Relaxed point defects in YMg4Pd (Pmma)

Each is one defect in a periodic cell, named by the atoms that it adds and removes. Nearby atoms may have rearranged, and its site needn't be the most stable one. Unless it was free, the lattice is the bulk crystal's, which may come from another functional.

One interstitial H atom (HMg24Pd6Y6), relaxed in r2SCAN with the lattice free:
37
Lattice="0.004 8.2519 -7.3887 0.0001 12.378 0.0002 8.8038 12.378 -0.0046" pbc="T T T"
Mg 0.012 16.503 -7.366
Mg 4.398 16.494 -7.359
Mg 8.798 20.635 -7.382
Mg 2.192 22.691 -7.084
Mg 2.2 14.43 -7.015
Mg 2.201 18.576 -7.006
Pd 6.581 20.633 -5.861
Pd 6.577 24.753 -5.88
Pd 6.612 16.502 -5.841
H 2.903 10.311 -5.143
Mg 4.923 14.428 -5.134
Mg 4.921 18.572 -5.132
Mg 8.286 18.59 -5.129
Mg 4.985 22.696 -5.12
Mg 8.261 22.694 -5.135
Mg 8.282 26.791 -5.142
Y 2.241 8.321 -4.44
Y 2.242 12.302 -4.436
Y 2.195 16.506 -4.408
Y 6.623 16.515 -2.975
Y 6.591 20.628 -2.97
Y 6.609 24.743 -2.969
Mg 0.53 14.418 -2.273
Mg 3.872 14.429 -2.268
Mg 3.866 18.587 -2.26
Mg 0.535 6.215 -2.247
Mg 0.508 10.307 -2.236
Mg 3.915 10.301 -2.205
Pd 2.206 8.269 -1.518
Pd 2.198 12.364 -1.519
Pd 2.187 16.499 -1.524
Mg 6.611 10.299 -0.352
Mg 6.591 14.439 -0.377
Mg 6.608 18.582 -0.366
Mg 4.418 16.526 -0.06
Mg 4.422 12.361 -0.035
Mg 8.792 16.496 -0.009

One interstitial B atom (BMg48Pd12Y12), relaxed in r2SCAN with the lattice free:
73
Lattice="-8.6982 0 -7.3877 17.409 0 -0.0142 0 -12.5769 0" pbc="T T T"
Mg -0.01 -8.399 -7.378
Mg -8.671 -4.19 -7.38
Mg 0.008 -4.214 -7.387
Mg 4.362 -4.181 -7.357
Mg -8.671 -0.03 -7.38
Mg 0.008 -0.006 -7.387
Mg 4.362 -0.039 -7.357
Mg -6.503 -10.503 -7.02
Mg 2.198 -10.483 -7.044
Mg -6.503 -6.294 -7.02
Mg 2.198 -6.314 -7.044
Mg -6.497 -2.11 -7.042
Mg 2.178 -2.11 -7.008
Pd -2.179 -8.399 -5.903
Pd 6.558 -8.399 -5.891
Pd -2.156 -4.208 -5.858
Pd 6.56 -4.215 -5.86
Pd -2.156 -0.012 -5.858
Pd 6.56 -0.006 -5.86
Mg 4.901 -10.468 -5.167
Mg 4.901 -6.329 -5.167
Mg -0.486 -2.11 -5.163
Mg -3.81 -10.497 -5.121
Mg -0.531 -10.481 -5.131
Mg 8.207 -10.478 -5.146
Mg -3.81 -6.3 -5.121
Mg -0.531 -6.316 -5.131
Mg 8.207 -6.319 -5.146
Mg -3.815 -2.11 -5.146
Mg 4.897 -2.11 -5.133
Mg 8.177 -2.11 -5.142
Y 2.206 -8.399 -4.442
Y 11.004 -8.399 -4.438
Y 2.188 -4.22 -4.42
Y 10.845 -4.134 -4.437
Y 10.845 -0.086 -4.437
Y 2.188 0 -4.42
Y -2.212 -8.399 -2.976
Y 6.56 -8.399 -2.975
Y 6.535 -4.215 -2.99
Y -2.093 -4.13 -2.989
Y -2.093 -0.091 -2.989
Y 6.535 -0.005 -2.99
B 12.751 -8.399 -2.517
Mg 12.556 -10.687 -2.28
Mg 0.544 -10.49 -2.255
Mg 3.84 -10.485 -2.268
Mg 9.254 -10.497 -2.261
Mg 0.544 -6.307 -2.255
Mg 3.84 -6.312 -2.268
Mg 9.254 -6.3 -2.261
Mg 12.556 -6.11 -2.28
Mg 0.569 -2.11 -2.257
Mg 3.837 -2.11 -2.267
Mg 12.564 -2.11 -2.254
Mg 9.198 -2.11 -2.237
Pd 2.18 -8.399 -1.548
Pd 10.863 -8.399 -1.526
Pd 2.193 -4.215 -1.538
Pd 10.872 -4.164 -1.525
Pd 10.872 -0.057 -1.525
Pd 2.193 -0.005 -1.538
Mg 6.522 -10.497 -0.369
Mg 15.263 -10.527 -0.381
Mg 6.522 -6.301 -0.369
Mg 15.263 -6.27 -0.381
Mg 6.535 -2.11 -0.366
Mg 15.25 -2.11 -0.359
Mg 13.122 -8.399 -0.107
Mg 0.017 -8.399 -0.006
Mg 4.354 -8.399 -0.016
Mg 4.366 -4.2 -0.01
Mg 4.366 -0.02 -0.01

One interstitial Cu atom (CuMg48Pd12Y12), relaxed in r2SCAN with the lattice free:
73
Lattice="-8.7162 0 7.3336 -17.4991 0 -0.0765 0 -12.5692 0" pbc="T T T"
Mg -17.485 -12.558 -0.05
Mg -8.736 -12.559 -0.012
Mg -13.099 -8.373 -0.023
Mg -8.736 -8.367 -0.012
Mg -4.373 -8.373 0
Mg -17.485 -8.325 -0.05
Mg -17.485 -4.223 -0.05
Mg -13.099 -4.175 -0.023
Mg -8.736 -4.181 -0.012
Mg -4.373 -4.175 0
Mg -13.159 -12.559 0.052
Mg -6.54 -10.48 0.338
Mg -15.316 -10.432 0.327
Mg -15.279 -6.274 0.327
Mg -15.316 -2.116 0.327
Mg -6.54 -2.068 0.338
Mg -6.548 -6.274 0.357
Pd -2.147 -12.559 1.532
Pd -10.913 -8.358 1.508
Pd -2.2 -8.35 1.537
Pd -10.913 -4.19 1.508
Pd -2.2 -4.198 1.537
Pd -10.932 -12.559 1.576
Mg -3.832 -10.49 2.236
Mg -18.065 -10.397 2.184
Mg -12.556 -10.406 2.238
Mg -9.225 -10.429 2.211
Mg -18.036 -6.274 2.204
Mg -12.576 -6.274 2.226
Mg -9.229 -6.274 2.217
Mg -3.847 -6.274 2.248
Mg -18.065 -2.151 2.184
Mg -12.556 -2.142 2.238
Mg -9.225 -2.119 2.211
Mg -3.832 -2.058 2.236
Y -15.648 -12.558 2.869
Y -15.346 -8.327 2.927
Y -15.346 -4.221 2.927
Y -6.561 -12.559 2.975
Y -6.5 -8.365 2.964
Y -6.5 -4.183 2.964
Cu -13.094 -12.558 3.655
Y -19.626 -12.558 4.336
Y -19.688 -8.365 4.346
Y -19.688 -4.183 4.346
Y -10.54 -12.558 4.442
Y -10.842 -8.327 4.384
Y -10.842 -4.221 4.384
Mg -22.356 -10.49 5.074
Mg -16.962 -10.429 5.099
Mg -13.631 -10.406 5.073
Mg -8.123 -10.397 5.127
Mg -22.34 -6.274 5.062
Mg -16.959 -6.274 5.093
Mg -13.612 -6.274 5.084
Mg -8.151 -6.274 5.106
Mg -8.123 -2.151 5.127
Mg -22.356 -2.058 5.074
Mg -16.962 -2.119 5.099
Mg -13.631 -2.142 5.072
Pd -15.256 -12.558 5.734
Pd -24.04 -12.558 5.778
Pd -15.275 -8.358 5.803
Pd -23.988 -8.35 5.774
Pd -23.988 -4.198 5.774
Pd -15.275 -4.19 5.803
Mg -19.647 -10.48 6.972
Mg -10.872 -10.432 6.983
Mg -19.639 -6.274 6.953
Mg -10.909 -6.274 6.984
Mg -19.647 -2.068 6.972
Mg -10.872 -2.116 6.983
Mg -13.029 -12.558 7.259

One interstitial F atom (FMg48Pd12Y12), relaxed in r2SCAN with the lattice free:
73
Lattice="-8.7453 0 -7.3957 17.4911 0 -0.0006 0 -12.5155 0" pbc="T T T"
Mg -0.015 -8.324 -7.367
Mg 4.354 -8.327 -7.391
Mg -4.381 -4.173 -7.371
Mg 8.747 -4.173 -7.38
Mg -0.015 -0.023 -7.367
Mg 4.354 -0.02 -7.391
Mg -6.613 -10.431 -7.188
Mg 2.164 -10.431 -7.027
Mg -6.555 -6.266 -7.02
Mg 2.176 -6.237 -7.029
Mg -6.555 -2.081 -7.02
Mg 2.176 -2.11 -7.029
Pd 6.544 -8.343 -5.888
Pd -2.207 -4.173 -5.852
Pd 6.552 -4.173 -5.867
Pd 6.544 -0.004 -5.888
Pd -2.199 -8.325 -5.842
Pd -2.199 -0.022 -5.842
Mg -3.669 -10.431 -5.157
Mg -0.511 -10.431 -5.157
Mg 4.9 -10.431 -5.159
Mg 8.185 -10.431 -5.147
Mg -3.873 -6.282 -5.132
Mg 4.897 -6.253 -5.139
Mg 8.206 -6.262 -5.144
Mg -0.522 -6.223 -5.139
Mg -3.873 -2.064 -5.132
Mg -0.522 -2.124 -5.139
Mg 4.897 -2.093 -5.139
Mg 8.206 -2.085 -5.144
Y 10.873 -12.48 -4.403
Y 10.873 -8.383 -4.403
Y 2.182 -8.317 -4.421
Y 2.21 -4.173 -4.402
Y 10.909 -4.173 -4.407
Y 2.182 -0.03 -4.421
F 12.045 -10.431 -4.194
Y -2.082 -8.298 -2.963
Y 6.567 -8.328 -2.99
Y -2.224 -4.173 -2.975
Y 6.565 -4.173 -2.981
Y -2.082 -0.049 -2.962
Y 6.567 -0.019 -2.99
Mg 0.533 -10.431 -2.299
Mg 3.849 -10.431 -2.287
Mg 12.57 -6.289 -2.261
Mg 12.57 -2.058 -2.261
Mg 9.197 -10.431 -2.19
Mg 12.611 -10.431 -2.166
Mg 9.261 -6.259 -2.247
Mg 0.533 -6.216 -2.244
Mg 3.863 -6.248 -2.241
Mg 0.533 -2.131 -2.244
Mg 3.863 -2.099 -2.241
Mg 9.261 -2.088 -2.247
Pd 2.174 -8.324 -1.56
Pd 2.174 -0.023 -1.56
Pd 10.902 -12.511 -1.515
Pd 10.902 -8.352 -1.515
Pd 2.199 -4.173 -1.508
Pd 10.927 -4.173 -1.537
Mg 6.564 -10.431 -0.382
Mg 15.301 -10.431 -0.382
Mg 6.541 -6.254 -0.356
Mg 15.296 -6.245 -0.359
Mg 6.541 -2.093 -0.356
Mg 15.296 -2.101 -0.359
Mg 4.373 -12.502 -0.023
Mg 4.373 -8.361 -0.023
Mg 17.482 -8.33 -0.003
Mg 8.727 -4.173 -0.009
Mg 13.112 -4.173 -0.01
Mg 17.482 -0.017 -0.003

One interstitial O atom (Mg48OPd12Y12), relaxed in r2SCAN with the lattice free:
73
Lattice="-8.7274 -0.0001 7.3959 -17.4571 0 -0.0027 0 -12.5165 -0.0001" pbc="T T T"
Mg -13.092 -4.162 0.029
Mg -8.749 -4.162 0.012
Mg -0.013 -4.162 0.004
Mg -4.445 -8.264 0.109
Mg -4.445 -0.059 0.109
Mg -15.264 -10.42 0.348
Mg -6.539 -10.42 0.373
Mg -15.28 -6.239 0.376
Mg -6.578 -6.214 0.373
Mg -15.28 -2.085 0.376
Mg -6.578 -2.109 0.373
Pd -10.918 -12.462 1.544
Pd -2.2 -12.494 1.507
Pd -10.918 -8.378 1.544
Pd -2.2 -8.346 1.507
Pd -2.183 -4.162 1.523
Pd -10.923 -4.162 1.56
Mg -12.654 -10.42 2.131
Mg -18.004 -10.42 2.247
Mg -9.198 -10.42 2.214
Mg -17.992 -6.254 2.241
Mg -17.992 -2.069 2.241
Mg -3.848 -10.42 2.264
Mg -12.562 -6.28 2.271
Mg -9.284 -6.268 2.272
Mg -3.836 -6.214 2.275
Mg -9.284 -2.055 2.272
Mg -3.836 -2.109 2.275
Mg -12.562 -2.043 2.271
Y -15.311 -12.511 2.978
Y -15.311 -8.329 2.978
Y -6.554 -8.299 2.998
Y -15.258 -4.162 2.992
Y -6.593 -4.162 3.003
Y -6.554 -0.024 2.998
Y -10.933 -12.377 4.447
Y -10.933 -8.463 4.447
Y -19.628 -8.306 4.419
Y -19.614 -4.162 4.42
Y -10.915 -4.162 4.42
Y -19.628 -0.017 4.419
Mg -22.333 -10.42 5.143
Mg -13.676 -10.42 5.126
O -11.637 -10.42 5.129
Mg -8.051 -10.42 5.119
Mg -22.335 -6.208 5.147
Mg -16.931 -6.245 5.141
Mg -22.335 -2.115 5.147
Mg -16.931 -2.078 5.141
Mg -16.95 -10.42 5.152
Mg -13.62 -6.267 5.152
Mg -8.211 -6.246 5.162
Mg -13.62 -2.056 5.152
Mg -8.211 -2.077 5.162
Pd -15.266 -12.498 5.865
Pd -23.976 -8.304 5.877
Pd -15.266 -8.341 5.865
Pd -24.006 -4.162 5.889
Pd -15.286 -4.162 5.863
Pd -23.976 -0.02 5.877
Mg -19.634 -10.42 7.01
Mg -10.921 -6.271 7.027
Mg -19.634 -6.239 7.049
Mg -19.634 -2.084 7.049
Mg -10.921 -2.052 7.027
Mg -10.966 -10.42 7.072
Mg -17.46 -12.513 7.392
Mg -8.725 -12.486 7.394
Mg -8.725 -8.354 7.394
Mg -21.802 -8.301 7.369
Mg -17.46 -8.327 7.392
Mg -13.091 -4.162 7.385
Mg -21.802 -0.022 7.369

One interstitial C atom (CMg48Pd12Y12), relaxed in r2SCAN with the lattice free:
73
Lattice="-8.6752 0 -7.3593 17.3695 0 -0.0253 0 -12.6376 -0.0001" pbc="T T T"
Mg 8.698 -8.401 -7.355
Mg -4.335 -4.202 -7.352
Mg 4.331 -4.202 -7.357
Mg 8.693 -4.202 -7.364
Mg 8.698 -0.002 -7.355
Mg -4.347 -12.6 -7.313
Mg -4.347 -8.441 -7.313
Mg 4.308 -8.367 -7.343
Mg 4.308 -0.037 -7.343
Mg -6.508 -10.521 -6.958
Mg 2.18 -10.521 -7.011
Mg -6.505 -6.303 -6.977
Mg 2.157 -6.292 -7
Mg -6.505 -2.101 -6.977
Mg 2.157 -2.111 -7
Pd 6.506 -12.61 -5.884
Pd -2.15 -8.374 -5.885
Pd 6.506 -8.431 -5.884
Pd -2.15 -0.029 -5.885
Pd -2.173 -4.202 -5.828
Pd 6.503 -4.202 -5.829
Mg 4.864 -10.521 -5.158
Mg 8.125 -10.521 -5.168
Mg -0.52 -10.521 -5.124
Mg -3.826 -6.305 -5.115
Mg -0.511 -6.287 -5.131
Mg 4.867 -6.319 -5.114
Mg 8.137 -6.31 -5.128
Mg -3.826 -2.099 -5.115
Mg -0.511 -2.116 -5.131
Mg 4.867 -2.084 -5.114
Mg 8.137 -2.093 -5.128
Mg -3.633 -10.521 -4.894
Y 2.159 -12.631 -4.391
Y 2.159 -8.41 -4.391
Y 10.8 -8.385 -4.401
Y 2.19 -4.202 -4.384
Y 10.842 -4.202 -4.406
Y 10.8 -0.018 -4.401
Y 6.515 -12.625 -2.971
Y 6.515 -8.417 -2.971
Y -2.166 -4.202 -2.965
Y 6.478 -4.202 -2.97
Y -2.131 -8.364 -2.945
Y -2.131 -0.039 -2.945
C -2.754 -10.521 -2.652
Mg 0.575 -10.521 -2.251
Mg 9.203 -10.521 -2.261
Mg 12.479 -6.291 -2.252
Mg 12.479 -2.113 -2.252
Mg 3.826 -10.521 -2.242
Mg 12.481 -10.521 -2.24
Mg 0.555 -6.282 -2.227
Mg 3.812 -6.328 -2.23
Mg 9.187 -6.296 -2.249
Mg 0.555 -2.121 -2.227
Mg 3.812 -2.076 -2.229
Mg 9.187 -2.107 -2.249
Pd 2.163 -12.614 -1.499
Pd 10.842 -12.631 -1.546
Pd 2.163 -8.427 -1.499
Pd 10.842 -8.41 -1.546
Pd 2.189 -4.202 -1.507
Pd 10.831 -4.202 -1.531
Mg 15.141 -10.521 -0.497
Mg 6.494 -6.3 -0.374
Mg 15.187 -6.283 -0.356
Mg 6.494 -2.104 -0.374
Mg 15.187 -2.12 -0.356
Mg 6.495 -10.521 -0.335
Mg 8.682 -12.628 -0.017
Mg 8.682 -8.413 -0.017
Mg 8.658 -4.202 -0.015

One interstitial Al atom (AlMg48Pd12Y12), relaxed in r2SCAN with the lattice free:
73
Lattice="-8.7406 0 7.3808 -17.5446 0 -0.072 0 -12.5428 0" pbc="T T T"
Mg -13.187 -8.39 -0.004
Mg -17.565 -8.305 -0.047
Mg -8.836 -8.346 0.007
Mg -4.426 -8.314 0.049
Mg -17.565 -4.241 -0.047
Mg -13.187 -4.156 -0.004
Mg -8.836 -4.201 0.007
Mg -4.426 -4.233 0.049
Mg -13.233 -0.002 -0.008
Mg -8.842 -0.002 0.035
Mg -15.411 -10.409 0.289
Mg -15.35 -6.273 0.326
Mg -15.411 -2.138 0.289
Mg -6.606 -10.382 0.381
Mg -6.637 -6.273 0.402
Mg -6.606 -2.164 0.381
Pd -11.012 -8.378 1.531
Pd -2.231 -8.34 1.55
Pd -11.012 -4.169 1.531
Pd -2.231 -4.207 1.55
Pd -11.005 -0.002 1.561
Pd -2.164 -0.002 1.554
Mg -3.872 -10.477 2.249
Mg -18.138 -10.381 2.202
Mg -9.292 -10.418 2.234
Mg -18.125 -6.273 2.231
Mg -12.655 -6.273 2.248
Mg -9.315 -6.273 2.236
Mg -18.138 -2.165 2.202
Mg -9.292 -2.128 2.234
Mg -3.872 -2.07 2.249
Mg -12.66 -10.481 2.293
Mg -3.888 -6.273 2.288
Mg -12.66 -2.065 2.293
Y -15.682 -0.002 2.733
Y -15.423 -8.292 2.943
Y -15.423 -4.254 2.943
Y -6.56 -8.344 3.003
Y -6.56 -4.202 3.003
Y -6.615 -0.002 2.975
Pd -13.325 -0.002 4.037
Y -19.815 -8.365 4.375
Y -10.888 -8.309 4.401
Y -19.815 -4.181 4.375
Y -10.888 -4.237 4.401
Y -19.72 -0.002 4.368
Y -10.648 -0.002 4.449
Mg -22.462 -10.481 5.088
Mg -8.199 -10.387 5.145
Mg -17.069 -10.338 5.118
Mg -22.439 -6.273 5.113
Mg -17.101 -6.273 5.129
Mg -13.665 -6.273 5.124
Mg -8.219 -6.273 5.139
Mg -17.069 -2.208 5.118
Mg -8.199 -2.159 5.145
Mg -22.462 -2.065 5.088
Mg -13.67 -10.201 5.16
Mg -13.67 -2.346 5.16
Pd -24.095 -8.341 5.813
Pd -24.095 -4.205 5.813
Pd -24.158 -0.002 5.796
Al -15.308 -0.002 5.769
Pd -15.385 -8.271 5.875
Pd -15.385 -4.275 5.875
Mg -19.752 -10.471 7.023
Mg -10.932 -10.392 7.033
Mg -19.77 -6.273 7.014
Mg -10.966 -6.273 7.031
Mg -10.932 -2.154 7.033
Mg -19.752 -2.075 7.023
Mg -13.023 -0.002 7.323
Mg -8.787 -0.002 7.37

One interstitial Be atom (BeMg48Pd12Y12), relaxed in r2SCAN with the lattice free:
73
Lattice="-8.7478 0 7.3701 -17.514 0 -0.0208 0 -12.5461 0" pbc="T T T"
Mg -17.49 -8.374 -0.004
Mg -8.778 -8.374 0.012
Mg -4.352 -8.374 0.006
Mg -13.165 -8.374 0.086
Mg -6.541 -10.446 0.331
Mg -6.541 -6.301 0.331
Mg -15.309 -2.101 0.337
Mg -6.513 -2.101 0.311
Mg -15.306 -10.481 0.378
Mg -15.306 -6.266 0.378
Pd -2.149 -8.374 1.538
Pd -2.207 -4.177 1.498
Pd -10.88 -4.123 1.483
Pd -10.88 -0.079 1.483
Pd -2.207 -0.025 1.498
Pd -10.97 -8.374 1.589
Mg -12.549 -10.707 2.206
Mg -18.083 -10.529 2.222
Mg -9.262 -10.497 2.226
Mg -3.838 -10.456 2.247
Mg -9.262 -6.25 2.226
Mg -3.838 -6.291 2.247
Mg -18.083 -6.219 2.222
Mg -12.549 -6.04 2.206
Mg -18.055 -2.101 2.223
Mg -12.593 -2.101 2.23
Mg -9.198 -2.101 2.215
Mg -3.863 -2.101 2.212
Be -12.929 -8.374 2.82
Y -15.66 -8.374 2.979
Y -6.575 -8.374 2.976
Y -6.523 -4.193 2.957
Y -15.369 -4.146 2.952
Y -15.369 -0.056 2.952
Y -6.523 -0.008 2.957
Y -19.667 -8.374 4.393
Y -19.713 -4.176 4.374
Y -10.858 -4.144 4.403
Y -10.858 -0.057 4.403
Y -19.713 -0.025 4.374
Y -10.703 -8.374 4.465
Mg -13.634 -10.317 4.995
Mg -13.634 -6.431 4.995
Mg -17.009 -10.494 5.132
Mg -8.166 -10.495 5.133
Mg -22.396 -10.441 5.132
Mg -22.396 -6.306 5.132
Mg -17.009 -6.253 5.132
Mg -8.166 -6.253 5.133
Mg -22.399 -2.101 5.08
Mg -16.957 -2.101 5.112
Mg -13.637 -2.101 5.092
Mg -8.173 -2.101 5.114
Pd -15.277 -12.514 5.794
Pd -24.071 -8.374 5.849
Pd -24.048 -4.191 5.828
Pd -15.277 -4.234 5.794
Pd -24.048 -0.011 5.828
Pd -15.377 -8.374 5.881
Mg -19.689 -10.472 7.004
Mg -10.917 -10.469 7.001
Mg -19.689 -6.276 7.004
Mg -10.917 -6.279 7.001
Mg -19.641 -2.101 6.957
Mg -10.949 -2.101 6.995
Mg -13.11 -12.511 7.308
Mg -17.453 -4.183 7.338
Mg -13.11 -4.237 7.308
Mg -21.847 -4.144 7.31
Mg -21.847 -0.058 7.31
Mg -17.453 -0.019 7.338
Mg -8.74 -4.167 7.363
Mg -8.74 -0.035 7.363
